Relaxed structures: AlAs/GaAs on Al0.625Ga0.375As(001)

Each layer is strained to the substrate's lattice, and an alloy is one quasirandom cell.

A superlattice of the two layers (Al6As12Ga6), relaxed in r2SCAN:
24
Lattice="4.0022 0 0 0 4.0022 0 0 0 33.9368" pbc="T T T"
Al 0 0 0.714
As 2.001 0 2.131
Al 2.001 2.001 3.547
As 0 2.001 4.964
Al 0 0 6.381
As 2.001 0 7.798
Al 2.001 2.001 9.215
As 0 2.001 10.631
Al 0 0 12.048
As 2.001 0 13.465
Al 2.001 2.001 14.882
As 0 2.001 16.292
Ga 0 0 17.71
As 2.001 0 19.122
Ga 2.001 2.001 20.533
As 0 2.001 21.944
Ga 0 0 23.354
As 2.001 0 24.765
Ga 2.001 2.001 26.176
As 0 2.001 27.587
Ga 0 0 28.998
As 2.001 0 30.41
Ga 2.001 2.001 31.822
As 0 2.001 33.24
